Relaxed structures from a DFT study of Ga on P's site at the perfect screw dislocation in InP (F-43m)

They can include metastable forms and reference structures, such as a clean host or a free molecule. Learned potentials proposed many of the starting structures, and made any amorphous part.

Carriers that the clean core traps (288 In and 288 P atoms, charge -2), relaxed in r2SCAN:
576
Lattice="22.1075 -20.4519 2.0873 21.4886 20.4519 -2.0897 0 0 16.707" pbc="T T T"
In 31.323 10.635 -1.011
P 14.401 9.725 -0.815
P 28.898 9.839 -0.791
In 14.394 7.172 -0.716
P 19.255 6.371 -0.55
P 26.499 6.419 -0.602
P 21.652 9.802 -0.572
In 16.808 10.593 -0.643
In 24.062 10.675 -0.611
P 16.809 13.145 -0.61
In 26.461 14.113 -0.634
In 21.663 7.244 -0.526
P 24.053 13.235 -0.538
In 19.208 14.025 -0.508
In 19.284 3.819 -0.392
P 19.191 16.578 -0.344
In 21.583 17.466 -0.318
In 42.36 0.416 0.032
P 21.495 20.012 -0.015
In 35.109 0.294 0.094
In 6.02 0.502 0.11
P 26.761 -3.794 0.385
In 14.698 -3.079 0.409
In 31.31 0.502 0.428
P 5.918 3.041 0.417
In 29.18 -2.904 0.461
In 37.411 3.756 0.487
P 12.346 -4.05 0.739
P 35.033 2.857 0.727
In 8.326 3.856 0.675
P 31.642 -7.191 0.831
In 12.284 -6.57 0.825
P 8.331 6.421 0.774
In 32.558 7.216 0.935
P 10.754 9.784 0.999
P 32.552 9.787 1.043
In 10.749 7.222 1.119
P 9.837 -7.253 1.192
In 34.043 -6.332 1.213
In 13.179 10.593 1.235
P 34.01 -3.759 1.268
In 30.137 3.968 1.344
P 30.112 6.508 1.269
In 27.693 10.704 1.323
P 13.231 2.887 1.371
P 15.621 6.329 1.405
P 27.696 13.27 1.417
P 11.148 -0.615 1.519
In 18.03 7.198 1.522
In 25.287 7.276 1.485
P 18.026 9.754 1.459
P 25.281 9.838 1.465
In 20.432 10.63 1.519
In 15.591 13.991 1.471
P 4.944 -3.78 1.647
In 7.341 -2.875 1.567
P 27.746 3.02 1.641
In 15.631 3.774 1.572
P 22.876 6.403 1.568
P 20.424 13.185 1.575
In 22.827 14.063 1.571
In 36.437 -3.044 1.653
P 20.494 2.963 1.727
In 22.898 3.845 1.718
P 22.797 16.617 1.749
In 13.458 0.38 1.996
In 20.588 0.417 2.039
In 27.708 0.449 1.968
P 18.194 -0.471 2.098
P 36.376 -0.512 2.141
P 25.326 -0.415 2.053
In 38.759 0.389 2.143
In 2.38 0.459 2.09
P 7.237 -0.354 2.174
P 20.806 -17.485 2.416
In 23.202 -16.598 2.419
P 23.105 -3.836 2.375
In 18.283 -3.02 2.374
In 25.512 -2.95 2.421
P 15.883 -3.897 2.522
P 38.67 2.932 2.534
In 4.717 3.881 2.523
P 23.184 -14.042 2.567
In 18.331 -13.258 2.618
In 25.59 -13.169 2.641
In 20.739 -9.823 2.613
P 20.732 -7.265 2.553
In 23.14 -6.388 2.554
P 15.927 -14.125 2.734
P 18.332 -10.696 2.674
P 25.595 -10.609 2.664
P 28.012 -7.168 2.704
In 15.894 -6.453 2.666
P 30.463 -3.731 2.672
In 11.037 -3.021 2.7
In 28.004 -9.725 2.8
P 9.552 3.124 2.834
In 13.485 -9.864 2.896
P 13.489 -7.305 2.928
In 30.437 -6.3 2.877
In 33.794 3.794 2.873
P 33.781 6.364 2.987
In 9.484 0.589 3.088
In 31.332 10.669 3.166
P 35.295 -7.31 3.277
In 8.628 -6.332 3.323
In 31.22 0.647 3.26
P 11.986 6.343 3.258
In 32.858 -2.971 3.439
P 31.346 3.191 3.44
In 11.989 3.775 3.383
In 28.896 7.318 3.385
P 14.395 9.741 3.361
P 28.902 9.876 3.397
P 8.664 -3.755 3.52
In 14.401 7.186 3.462
In 16.806 10.595 3.535
In 26.46 14.101 3.537
P 19.245 6.353 3.629
P 26.492 6.443 3.574
P 21.649 9.791 3.606
In 24.058 10.666 3.566
P 16.806 13.149 3.57
P 24.053 13.225 3.639
P 37.699 -3.913 3.709
P 16.853 2.916 3.711
In 26.514 3.881 3.701
In 21.654 7.233 3.65
In 19.207 14.026 3.671
In 40.087 -3.023 3.848
In 3.705 -2.946 3.783
P 24.108 3.007 3.823
In 19.264 3.795 3.79
P 19.186 16.579 3.841
In 21.578 17.469 3.867
P 21.784 -0.447 4.143
P 28.977 -0.344 4.086
In 16.893 0.379 4.125
In 24.158 0.459 4.117
P 14.454 -0.49 4.243
P 40.036 -0.477 4.167
P 3.536 -0.412 4.169
In 42.411 0.417 4.194
P 21.482 20.014 4.191
In 35.262 0.381 4.297
In 5.907 0.458 4.251
In 21.893 -2.992 4.442
P 24.425 -17.447 4.488
In 19.58 -16.646 4.535
P 19.494 -3.877 4.472
In 19.521 -6.43 4.639
P 26.742 -3.779 4.561
In 14.635 -3.036 4.584
In 29.148 -2.866 4.638
P 5.942 3.02 4.596
P 19.559 -14.086 4.69
P 26.804 -14.017 4.736
In 21.963 -13.209 4.664
P 21.96 -10.65 4.704
In 24.37 -9.775 4.739
P 17.117 -7.303 4.739
P 24.363 -7.217 4.664
P 32.935 -0.601 4.702
In 37.431 3.771 4.673
In 17.12 -9.86 4.777
In 26.775 -6.334 4.758
In 14.711 -13.28 4.855
In 29.212 -13.162 4.917
P 14.716 -10.723 4.942
P 29.214 -10.609 4.905
P 12.194 -3.778 4.89
P 35.033 2.898 4.886
In 8.325 3.965 4.897
P 31.643 -7.243 5.009
In 12.232 -6.373 4.994
P 8.316 6.495 4.966
In 31.637 -9.797 5.134
In 32.54 7.223 5.116
P 10.756 9.784 5.18
P 32.546 9.792 5.217
In 10.756 7.227 5.294
P 9.834 -7.212 5.373
In 34.092 -6.545 5.371
P 34.149 -4.028 5.409
In 13.184 10.574 5.438
In 30.097 3.926 5.55
P 30.104 6.483 5.453
In 27.679 10.711 5.508
P 13.213 2.826 5.585
P 15.611 6.31 5.584
P 18.023 9.747 5.635
P 25.274 9.835 5.646
P 27.677 13.267 5.603
In 7.366 -2.92 5.721
P 22.87 6.405 5.748
In 18.023 7.188 5.7
In 25.279 7.274 5.67
In 20.431 10.626 5.696
In 15.59 13.985 5.657
In 22.834 14.066 5.747
P 4.954 -3.797 5.819
In 36.498 -3.078 5.812
P 27.7 3.049 5.808
In 15.616 3.746 5.763
P 20.429 13.184 5.751
P 20.494 2.963 5.903
In 22.897 3.849 5.898
P 22.812 16.622 5.922
In 9.46 0.554 6.04
In 27.741 0.498 6.113
P 18.186 -0.484 6.199
P 25.35 -0.398 6.225
In 20.569 0.414 6.187
P 36.549 -0.548 6.256
P 7.121 -0.413 6.303
In 38.881 0.385 6.304
In 2.378 0.456 6.31
In 13.354 0.344 6.431
In 18.268 -3.028 6.536
P 20.812 -17.488 6.595
In 23.206 -16.604 6.594
P 23.104 -3.831 6.561
In 25.507 -2.934 6.606
P 23.186 -14.048 6.744
P 20.731 -7.263 6.738
In 23.14 -6.385 6.737
P 15.871 -3.911 6.656
P 38.683 2.918 6.708
In 4.713 3.877 6.676
In 18.335 -13.253 6.798
In 25.591 -13.174 6.82
P 25.585 -10.619 6.84
In 20.74 -9.82 6.795
In 15.891 -6.466 6.827
P 30.404 -3.803 6.81
P 15.929 -14.116 6.922
P 18.332 -10.692 6.859
P 27.99 -7.205 6.873
In 13.48 -9.865 7.034
In 27.999 -9.759 6.973
P 13.477 -7.305 7.025
In 30.411 -6.356 7.043
P 32.93 -0.607 6.97
P 9.542 2.989 6.966
In 11.043 -3.128 7.132
In 33.731 3.767 7.059
P 33.763 6.344 7.157
In 31.322 10.647 7.349
In 32.842 -3.135 7.375
P 11.97 6.341 7.435
P 35.298 -7.335 7.506
In 8.607 -6.351 7.517
In 11.941 3.777 7.538
P 11.15 -0.611 7.611
P 31.309 3.039 7.575
In 14.395 7.167 7.643
In 28.884 7.321 7.554
P 14.399 9.72 7.55
P 28.891 9.871 7.574
P 8.615 -3.791 7.736
In 16.806 10.589 7.714
In 24.062 10.676 7.748
In 26.462 14.111 7.726
P 19.255 6.37 7.809
P 26.486 6.437 7.756
In 21.663 7.244 7.834
P 21.653 9.802 7.788
P 16.807 13.142 7.751
P 24.054 13.235 7.822
In 19.207 14.022 7.847
P 37.692 -3.92 7.91
P 16.887 2.93 7.896
In 26.509 3.877 7.908
In 40.076 -3.028 8.036
In 3.721 -2.936 7.955
P 24.101 3.004 8.005
In 19.286 3.818 7.969
P 19.19 16.573 8.017
In 21.582 17.461 8.039
P 28.854 -0.437 8.224
In 35.114 0.305 8.231
P 21.748 -0.44 8.319
In 17.101 0.402 8.303
In 24.14 0.453 8.283
P 14.768 -0.535 8.397
P 39.996 -0.489 8.398
P 3.627 -0.398 8.354
In 42.369 0.412 8.397
In 31.18 0.59 8.411
P 21.492 20.006 8.351
In 6.024 0.5 8.468
P 19.474 -3.87 8.648
In 21.879 -2.986 8.621
P 24.42 -17.447 8.671
In 19.585 -16.644 8.714
P 26.728 -3.808 8.73
In 21.964 -13.214 8.839
P 24.356 -7.23 8.841
In 19.507 -6.426 8.817
In 14.7 -3.076 8.765
In 29.145 -2.939 8.824
P 5.919 3.039 8.774
In 37.388 3.727 8.833
P 19.561 -14.088 8.867
P 26.805 -14.019 8.915
P 21.958 -10.658 8.881
In 24.366 -9.784 8.918
P 17.098 -7.295 8.92
In 26.767 -6.357 8.934
In 14.69 -13.27 9.036
In 17.104 -9.858 8.957
P 34.988 2.817 9.023
In 8.327 3.855 9.031
In 29.207 -13.146 9.128
P 14.688 -10.699 9.118
P 29.212 -10.597 9.096
P 12.348 -4.046 9.095
P 8.331 6.419 9.132
P 31.632 -7.237 9.184
In 12.287 -6.565 9.181
In 31.641 -9.793 9.316
In 32.554 7.217 9.3
P 10.751 9.781 9.361
P 32.551 9.787 9.399
P 9.839 -7.243 9.549
In 34.049 -6.434 9.536
P 34.057 -3.882 9.528
In 10.749 7.221 9.477
P 30.11 6.502 9.614
In 13.174 10.602 9.598
P 13.231 2.89 9.728
In 30.132 3.963 9.689
In 27.693 10.706 9.698
P 15.618 6.336 9.768
P 18.022 9.757 9.819
P 25.281 9.841 9.826
P 27.697 13.271 9.781
In 15.575 14.01 9.819
In 7.343 -2.876 9.925
P 11.149 -0.613 9.873
In 15.63 3.779 9.931
P 22.877 6.404 9.93
In 18.029 7.201 9.88
In 25.287 7.279 9.854
In 20.429 10.632 9.876
P 20.419 13.187 9.935
In 22.823 14.063 9.928
P 4.946 -3.782 10.007
In 36.445 -3.033 9.976
P 27.742 3.013 9.973
P 20.498 2.962 10.089
In 22.903 3.845 10.087
P 22.793 16.616 10.108
In 27.705 0.44 10.311
P 36.243 -0.512 10.4
P 25.321 -0.42 10.398
In 13.458 0.382 10.353
In 20.591 0.417 10.415
In 2.377 0.456 10.449
P 18.197 -0.471 10.462
P 7.24 -0.354 10.533
In 38.66 0.36 10.467
P 23.104 -3.839 10.731
In 18.284 -3.02 10.734
P 20.803 -17.491 10.779
In 23.2 -16.603 10.777
In 25.514 -2.954 10.786
P 23.178 -14.048 10.924
P 20.727 -7.272 10.908
In 23.136 -6.391 10.912
P 15.884 -3.898 10.879
P 38.63 2.906 10.887
In 4.715 3.881 10.879
In 18.319 -13.273 10.972
In 25.584 -13.178 10.997
P 18.325 -10.709 11.029
P 25.585 -10.62 11.019
In 20.733 -9.831 10.969
In 15.894 -6.455 11.022
P 30.445 -3.788 10.97
P 15.911 -14.15 11.083
P 27.994 -7.192 11.053
In 11.038 -3.019 11.054
In 27.993 -9.741 11.155
In 30.417 -6.331 11.223
In 31.346 0.557 11.243
P 9.553 3.127 11.19
In 33.775 3.746 11.234
In 13.486 -9.866 11.253
P 13.49 -7.308 11.283
P 33.781 6.328 11.332
In 9.486 0.592 11.444
In 31.333 10.658 11.527
In 32.869 -2.96 11.576
P 11.986 6.35 11.617
P 35.279 -7.301 11.65
In 8.629 -6.331 11.683
P 31.345 3.082 11.725
In 11.989 3.781 11.74
P 14.385 9.762 11.73
In 14.396 7.203 11.822
In 28.917 7.279 11.758
P 28.909 9.845 11.758
P 8.666 -3.755 11.877
P 26.503 6.43 11.931
In 16.799 10.612 11.889
In 24.056 10.667 11.926
P 16.789 13.166 11.923
In 26.458 14.102 11.896
P 19.245 6.354 11.985
In 21.654 7.235 12.008
P 21.648 9.793 11.962
P 24.051 13.225 11.995
In 19.194 14.038 12.025
P 37.671 -3.895 12.06
In 3.701 -2.948 12.14
P 16.854 2.916 12.067
In 19.265 3.797 12.148
In 26.542 3.867 12.058
In 40.062 -3.019 12.197
P 24.13 3 12.182
P 19.165 16.591 12.195
In 21.562 17.473 12.219
P 29.076 -0.33 12.346
P 39.976 -0.473 12.495
P 3.536 -0.413 12.525
P 21.817 -0.444 12.508
In 16.892 0.379 12.484
In 24.206 0.45 12.494
In 42.362 0.413 12.537
P 21.462 20.019 12.528
P 14.453 -0.49 12.599
In 5.906 0.46 12.606
P 32.777 -0.771 12.747
In 35.061 0.26 12.66
P 24.424 -17.449 12.845
P 19.501 -3.878 12.829
In 21.903 -2.991 12.802
In 19.545 -16.664 12.888
P 26.784 -3.768 12.905
In 14.634 -3.037 12.94
P 19.545 -14.1 13.045
In 21.951 -13.216 13.019
P 24.369 -7.215 13.017
In 19.522 -6.432 12.995
In 29.213 -2.842 12.957
P 5.944 3.022 12.951
In 37.375 3.729 13.035
P 26.805 -14.016 13.091
P 21.956 -10.656 13.059
In 17.117 -9.868 13.132
In 24.367 -9.774 13.094
P 17.118 -7.309 13.094
In 26.783 -6.322 13.109
In 14.704 -13.3 13.213
P 12.194 -3.781 13.244
P 34.989 2.827 13.244
In 29.213 -13.156 13.273
P 14.714 -10.738 13.296
P 29.215 -10.604 13.26
In 12.231 -6.377 13.35
In 8.326 3.972 13.251
P 8.319 6.504 13.321
P 31.646 -7.223 13.362
In 31.636 -9.774 13.49
In 32.551 7.185 13.476
P 10.754 9.805 13.536
In 10.757 7.246 13.649
P 32.547 9.762 13.57
P 9.834 -7.221 13.73
In 34.084 -6.457 13.739
P 34.095 -3.95 13.73
P 30.135 6.38 13.802
In 13.172 10.624 13.802
P 13.212 2.826 13.937
In 30.169 3.789 13.923
P 15.61 6.313 13.935
In 27.684 10.699 13.861
In 25.287 7.263 14.024
P 18.02 9.753 13.984
P 25.276 9.826 13.999
In 20.428 10.632 14.047
P 27.678 13.256 13.955
In 15.578 14.008 14.015
In 7.365 -2.92 14.075
In 15.614 3.749 14.114
P 22.875 6.401 14.101
In 18.02 7.194 14.051
P 20.424 13.19 14.1
In 22.829 14.071 14.098
P 4.953 -3.796 14.175
In 36.448 -3.044 14.166
P 27.734 3.025 14.162
In 22.91 3.844 14.249
P 20.503 2.961 14.256
P 22.806 16.627 14.271
In 27.893 0.478 14.446
In 9.459 0.556 14.395
In 20.582 0.413 14.541
P 18.195 -0.485 14.551
P 36.459 -0.526 14.643
P 25.458 -0.392 14.584
In 38.798 0.363 14.641
P 7.122 -0.413 14.658
In 2.363 0.458 14.656
In 13.35 0.344 14.784
P 20.795 -17.491 14.944
In 23.192 -16.606 14.944
P 23.131 -3.825 14.914
In 18.27 -3.029 14.889
P 15.872 -3.915 15.009
In 25.545 -2.933 14.951
In 4.711 3.883 15.027
P 23.184 -14.048 15.095
In 20.736 -9.823 15.149
P 20.737 -7.263 15.092
In 23.148 -6.381 15.09
P 38.666 2.91 15.062
In 18.317 -13.268 15.154
In 25.59 -13.167 15.172
P 18.329 -10.702 15.214
P 25.593 -10.61 15.192
P 28.012 -7.18 15.224
In 15.889 -6.471 15.18
P 30.457 -3.736 15.159
P 15.914 -14.146 15.278
In 28.007 -9.736 15.323
P 9.542 2.991 15.318
In 13.477 -9.878 15.389
P 13.476 -7.315 15.378
In 30.432 -6.289 15.388
In 33.731 3.699 15.444
In 11.041 -3.13 15.485
P 33.766 6.302 15.519
P 33.035 -0.401 15.627
In 32.883 -2.905 15.724
P 11.971 6.344 15.785
P 35.274 -7.278 15.883
In 8.606 -6.355 15.87
In 11.941 3.78 15.889
In 28.908 7.279 15.885
P 11.147 -0.613 15.964
P 31.331 2.942 16.023
P 8.613 -3.795 16.088
P 16.887 2.928 16.243
P 37.665 -3.899 16.266
In 3.716 -2.932 16.305
In 26.531 3.856 16.258
In 40.053 -3.018 16.395
P 24.116 2.998 16.355
P 28.954 -0.396 16.648
In 17.098 0.4 16.649
In 24.183 0.446 16.617
P 14.766 -0.538 16.747
P 39.983 -0.474 16.731
P 3.621 -0.393 16.698
P 21.778 -0.437 16.665
P 24.417 -17.443 17.018
P 19.482 -3.868 16.998
In 21.889 -2.984 16.966
In 19.564 -16.648 17.064
P 19.559 -14.09 17.219
In 21.962 -13.213 17.19
P 21.963 -10.655 17.234
P 24.369 -7.222 17.195
In 19.51 -6.425 17.168
P 26.809 -14.011 17.266
In 17.101 -9.86 17.309
In 24.372 -9.777 17.27
P 17.1 -7.297 17.272
In 26.783 -6.343 17.283
In 14.682 -13.283 17.391
P 29.22 -10.578 17.447
In 29.21 -13.131 17.48
P 14.687 -10.708 17.472
In 31.646 -9.754 17.669
